Relaxed structures: P-4m2 CdZnTe2(100) [zincblende (110)] on F-43m GaP(110)

3 cells of CdZnTe2(100) on 4 of GaP(110), with [011] along [1-10]; the film is strained by +0.1% and −1.7% in the plane and +0.9% along its normal. The learned potential PET-MAD placed the film on the substrate, for up to three pairs of terminations. DFT then relaxed up to 6 Å on each side of the interface, with the rest of the substrate held and the rest of the film rigid, and the same atoms of each slab alone.

The strained slab of P-4m2 CdZnTe2(100) [zincblende (110)] alone (15 Cd, 30 Te and 15 Zn atoms), relaxed in r2SCAN+rVV10:
60
Lattice="7.6854 0 0 0 10.8689 0 0 0 33.6" pbc="T T F"
Te 1.815 3.428 6.541
Te 6.941 7.051 6.54
Te 4.374 10.67 6.54
Cd 4.271 2.446 7.272
Cd 1.713 6.075 7.272
Cd 6.833 9.697 7.273
Zn 0.839 2.736 8.863
Zn 5.962 6.358 8.861
Zn 3.401 9.98 8.864
Te 0.923 0.079 8.957
Te 6.046 3.7 8.956
Te 3.486 7.324 8.961
Te 1.981 3.545 11.143
Te 7.104 7.169 11.143
Te 4.543 10.792 11.144
Cd 4.661 2.724 11.196
Cd 2.097 6.345 11.199
Cd 7.223 9.969 11.196
Te 0.932 0.086 13.395
Zn 0.836 2.733 13.394
Te 6.056 3.708 13.395
Zn 5.96 6.356 13.394
Te 3.494 7.331 13.395
Zn 3.398 9.979 13.394
Cd 4.674 2.741 15.632
Te 1.996 3.564 15.629
Cd 2.113 6.364 15.632
Te 7.12 7.187 15.629
Cd 7.236 9.987 15.632
Te 4.558 10.81 15.629
Te 0.932 0.086 17.868
Zn 0.836 2.733 17.866
Te 6.056 3.708 17.868
Zn 5.96 6.356 17.866
Te 3.494 7.331 17.868
Zn 3.398 9.979 17.866
Cd 4.674 2.741 20.105
Te 1.996 3.564 20.102
Cd 2.113 6.364 20.105
Te 7.12 7.187 20.102
Cd 7.236 9.987 20.105
Te 4.558 10.81 20.102
Te 0.932 0.086 22.34
Zn 0.836 2.733 22.339
Te 6.056 3.708 22.34
Zn 5.96 6.356 22.339
Te 3.494 7.331 22.34
Zn 3.398 9.979 22.339
Te 2.057 3.597 24.507
Te 7.181 7.22 24.507
Te 4.619 10.843 24.507
Cd 4.757 2.79 24.691
Cd 2.195 6.413 24.691
Cd 7.319 10.035 24.691
Zn 0.497 2.489 26.257
Zn 5.62 6.112 26.257
Zn 3.059 9.735 26.257
Te 0.871 0.034 27.06
Te 5.994 3.657 27.06
Te 3.432 7.28 27.06

The interface (15 Cd, 40 Ga, 40 P, 30 Te and 15 Zn atoms), relaxed in r2SCAN+rVV10:
140
Lattice="7.6854 0 0 0 10.8689 0 0 0 53.76" pbc="T T F"
P 3.837 1.202 6.946
P 7.679 1.202 6.946
P 3.837 6.637 6.946
P 7.679 6.637 6.946
Ga 1.916 2.338 7.546
Ga 5.758 2.338 7.546
Ga 1.916 7.773 7.546
Ga 5.758 7.773 7.546
Ga -0.001 0.001 8.995
Ga 3.842 0.001 8.995
Ga -0.001 5.435 8.995
Ga 3.842 5.435 8.995
P 1.919 4.078 9.081
P 5.762 4.078 9.081
P 1.919 9.512 9.081
P 5.762 9.512 9.081
P -0.001 1.336 10.973
P 3.842 1.336 10.973
Ga 1.922 2.704 11.01
Ga 5.765 2.704 11.01
P -0.001 6.77 10.973
P 3.842 6.77 10.973
Ga 1.922 8.138 11.01
Ga 5.765 8.138 11.01
Ga 0 0 12.909
Ga 3.843 0 12.909
P 1.921 4.076 12.909
P 5.764 4.076 12.909
Ga 0 5.434 12.909
Ga 3.843 5.434 12.909
P 1.921 9.51 12.909
P 5.764 9.51 12.909
P 0 1.359 14.83
P 3.843 1.359 14.83
Ga 1.921 2.717 14.83
Ga 5.764 2.717 14.83
P 0 6.793 14.83
P 3.843 6.793 14.83
Ga 1.921 8.152 14.83
Ga 5.764 8.152 14.83
Ga 0 0 16.751
Ga 3.843 0 16.751
P 1.921 4.076 16.751
P 5.764 4.076 16.751
Ga 0 5.434 16.751
Ga 3.843 5.434 16.751
P 1.921 9.51 16.751
P 5.764 9.51 16.751
P 0 1.359 18.673
P 3.843 1.359 18.673
Ga 1.921 2.717 18.673
Ga 5.764 2.717 18.673
P 0 6.793 18.673
P 3.843 6.793 18.673
Ga 1.921 8.152 18.673
Ga 5.764 8.152 18.673
Ga 3.827 0.01 20.614
Ga 7.675 0.013 20.573
P 1.943 4.052 20.606
P 5.763 4.064 20.617
Ga 0.02 5.394 20.579
Ga 3.845 5.426 20.584
P 1.903 9.515 20.606
P 5.761 9.525 20.564
Ga 5.833 8.045 22.377
P 7.654 1.451 22.487
P 0.049 6.724 22.5
P 3.852 6.818 22.458
P 3.84 1.349 22.581
Ga 1.934 2.701 22.55
Ga 5.687 2.791 22.616
Ga 1.937 8.171 22.557
Ga 0.149 10.535 23.894
P 5.868 9.385 24.26
Ga 3.892 10.65 24.338
P 1.878 4.22 24.363
Ga 7.523 5.416 24.464
Ga 3.787 5.724 24.528
P 5.585 4.118 24.573
P 1.971 9.36 24.608
Zn 4.96 3.013 26.544
Zn 6.673 9.286 26.475
Zn 2.864 6.502 26.606
Te 2.326 3.538 26.718
Te 0.123 6.897 26.664
Te 4.74 0.378 26.799
Te 0.554 10.477 28.612
Cd 0.717 2.371 28.794
Te 5.896 3.528 28.945
Cd 6.231 6.264 28.885
Cd 3.272 10.023 28.866
Te 3.602 7.23 28.985
Te 2.215 3.551 30.926
Zn 2.251 6.218 31.028
Zn 7.309 9.895 31.019
Zn 4.676 2.613 31.104
Te 7.514 7.256 31.122
Te 4.822 10.862 31.055
Cd 0.912 2.632 33.275
Te 5.919 3.455 33.273
Cd 6.036 6.255 33.275
Te 3.358 7.078 33.273
Cd 3.474 9.878 33.275
Te 0.796 10.701 33.273
Zn 4.759 2.624 35.51
Te 2.294 3.599 35.511
Zn 2.197 6.247 35.51
Te 7.418 7.222 35.511
Zn 7.321 9.87 35.51
Te 4.856 10.845 35.511
Cd 0.912 2.632 37.748
Te 5.919 3.455 37.745
Cd 6.036 6.255 37.748
Te 3.358 7.078 37.745
Cd 3.474 9.878 37.748
Te 0.796 10.701 37.745
Zn 4.759 2.624 39.983
Te 2.294 3.599 39.984
Zn 2.197 6.247 39.983
Te 7.418 7.222 39.984
Zn 7.321 9.87 39.983
Te 4.856 10.845 39.984
Cd 0.912 2.632 42.221
Te 5.919 3.455 42.218
Cd 6.036 6.255 42.221
Te 3.358 7.078 42.218
Cd 3.474 9.878 42.221
Te 0.796 10.701 42.218
Te 2.312 3.614 44.437
Te 7.436 7.237 44.437
Te 4.874 10.86 44.437
Zn 4.793 2.649 44.504
Zn 2.231 6.272 44.504
Zn 7.355 9.895 44.504
Cd 0.533 2.356 46.116
Cd 5.657 5.979 46.116
Cd 3.095 9.602 46.116
Te 5.76 3.333 46.836
Te 3.198 6.956 46.836
Te 0.636 10.579 46.836

The strained slab of P-4m2 CdZnTe2(100) [zincblende (110)] alone (15 Cd, 30 Te and 15 Zn atoms), relaxed in r2SCAN+rVV10:
60
Lattice="7.6854 0 0 0 10.8689 0 0 0 33.6" pbc="T T F"
Te 2.206 3.544 6.538
Te 7.329 7.167 6.538
Te 4.767 10.79 6.538
Zn 4.392 2.374 7.353
Zn 1.83 5.997 7.353
Zn 6.954 9.62 7.353
Cd 0.945 2.656 8.883
Cd 6.069 6.279 8.883
Cd 3.507 9.902 8.883
Te 5.94 3.471 9.118
Te 3.378 7.094 9.118
Te 0.816 10.717 9.118
Te 2.261 3.585 11.229
Te 7.385 7.208 11.229
Te 4.823 10.831 11.229
Zn 4.727 2.61 11.314
Zn 2.165 6.233 11.314
Zn 7.289 9.856 11.314
Cd 0.913 2.637 13.502
Te 5.92 3.459 13.499
Cd 6.036 6.26 13.502
Te 3.358 7.082 13.499
Cd 3.474 9.883 13.502
Te 0.796 10.705 13.499
Zn 4.76 2.628 15.736
Te 2.294 3.604 15.738
Zn 2.198 6.251 15.736
Te 7.418 7.227 15.738
Zn 7.322 9.874 15.736
Te 4.856 10.85 15.738
Cd 0.913 2.637 17.975
Te 5.92 3.459 17.972
Cd 6.036 6.26 17.975
Te 3.358 7.082 17.972
Cd 3.474 9.883 17.975
Te 0.796 10.705 17.972
Zn 4.76 2.628 20.209
Te 2.294 3.604 20.211
Zn 2.198 6.251 20.209
Te 7.418 7.227 20.211
Zn 7.322 9.874 20.209
Te 4.856 10.85 20.211
Cd 0.913 2.637 22.447
Te 5.92 3.459 22.445
Cd 6.036 6.26 22.447
Te 3.358 7.082 22.445
Cd 3.474 9.883 22.447
Te 0.796 10.705 22.445
Zn 4.793 2.654 24.731
Te 2.313 3.619 24.664
Zn 2.231 6.277 24.731
Te 7.436 7.242 24.664
Zn 7.355 9.9 24.731
Te 4.875 10.864 24.664
Cd 0.533 2.36 26.343
Cd 5.657 5.983 26.343
Cd 3.095 9.606 26.343
Te 5.76 3.337 27.062
Te 3.198 6.96 27.062
Te 0.636 10.583 27.062
